Relaxed structures: Fe6GeSi

One point defect at a time was put into Fe6GeSi: Si vacancy; Fe vacancy (next to 8 Fe, 2 Ge and 2 Si). The perfect cell has 32 atoms. Its lattice was held, and the atoms relaxed.

Fe6GeSi (P4/mmm), spin-polarized, relaxed in r2SCAN:
{"group": "P4/mmm", "cell": {"a": 3.634, "c": 7.251}, "sites": [["Fe", "1a", 0, 0, 0], ["Fe", "1b", 0, 0, 0.5], ["Fe", "4i", 0, 0.5, 0.2549], ["Ge", "1c", 0.5, 0.5, 0], ["Si", "1d", 0.5, 0.5, 0.5]]}

A neutral Si vacancy in Fe6GeSi (P4/mmm), 32-atom cell, spin-polarized, relaxed in r2SCAN:
{"group": "I4/mmm", "cell": {"a": 7.269, "c": 14.502}, "sites": [["Fe", "8f", 0.25, 0.25, 0.25], ["Fe", "8h", 0.2482, 0.2482, 0], ["Fe", "16n", 0, 0.247, 0.3809], ["Fe", "16n", 0, 0.2493, 0.1233], ["Ge", "4d", 0, 0.5, 0.25], ["Ge", "4e", 0, 0, 0.2531], ["Si", "2a", 0, 0, 0], ["Si", "4c", 0, 0.5, 0]]}

A neutral Si vacancy in Fe6GeSi (P4/mmm), 32-atom cell, spin-polarized, relaxed in PBEsol:
{"group": "I4/mmm", "cell": {"a": 7.113, "c": 14.19}, "sites": [["Fe", "8f", 0.25, 0.25, 0.25], ["Fe", "8h", 0.2476, 0.2476, 0], ["Fe", "16n", 0, 0.2467, 0.3815], ["Fe", "16n", 0, 0.249, 0.1242], ["Ge", "4d", 0, 0.5, 0.25], ["Ge", "4e", 0, 0, 0.2536], ["Si", "2a", 0, 0, 0], ["Si", "4c", 0, 0.5, 0]]}

A neutral Fe vacancy (next to 8 Fe, 2 Ge and 2 Si) in Fe6GeSi (P4/mmm), 32-atom cell, spin-polarized, relaxed in r2SCAN:
{"group": "Imm2", "cell": {"a": 7.269, "b": 7.269, "c": 14.502}, "sites": [["Fe", "2a", 0, 0, 0.1233], ["Fe", "2a", 0, 0, 0.6219], ["Fe", "2a", 0, 0, 0.8773], ["Fe", "2b", 0, 0.5, 0.1231], ["Fe", "2b", 0, 0.5, 0.3775], ["Fe", "2b", 0, 0.5, 0.6217], ["Fe", "2b", 0, 0.5, 0.8774], ["Fe", "4c", 0.2432, 0, 0.4978], ["Fe", "4c", 0.2468, 0, 0.2513], ["Fe", "4c", 0.2486, 0, 0.999], ["Fe", "4c", 0.2491, 0, 0.7507], ["Fe", "8e", 0.2452, 0.2467, 0.3779], ["Fe", "8e", 0.2491, 0.2506, 0.1222], ["Ge", "4d", 0, 0.2489, 0.2512], ["Ge", "4d", 0, 0.2516, 0.7508], ["Si", "4d", 0, 0.2515, 0.5003], ["Si", "4d", 0, 0.2522, 0.9987]]}

A neutral Fe vacancy (next to 8 Fe, 2 Ge and 2 Si) in Fe6GeSi (P4/mmm), 32-atom cell, spin-polarized, relaxed in PBEsol:
{"group": "Imm2", "cell": {"a": 7.113, "b": 7.113, "c": 14.19}, "sites": [["Fe", "2a", 0, 0, 0.1236], ["Fe", "2a", 0, 0, 0.6217], ["Fe", "2a", 0, 0, 0.8772], ["Fe", "2b", 0, 0.5, 0.1234], ["Fe", "2b", 0, 0.5, 0.3775], ["Fe", "2b", 0, 0.5, 0.6213], ["Fe", "2b", 0, 0.5, 0.8771], ["Fe", "4c", 0.2446, 0, 0.4983], ["Fe", "4c", 0.2483, 0, 0.9989], ["Fe", "4c", 0.2493, 0.5, 0.2511], ["Fe", "4c", 0.2496, 0, 0.2498], ["Fe", "8e", 0.2457, 0.2456, 0.3778], ["Fe", "8e", 0.2491, 0.2508, 0.1227], ["Ge", "4d", 0, 0.2447, 0.2528], ["Ge", "4d", 0, 0.2503, 0.7506], ["Si", "4d", 0, 0.2479, 0.4989], ["Si", "4d", 0, 0.2525, 0.9991]]}
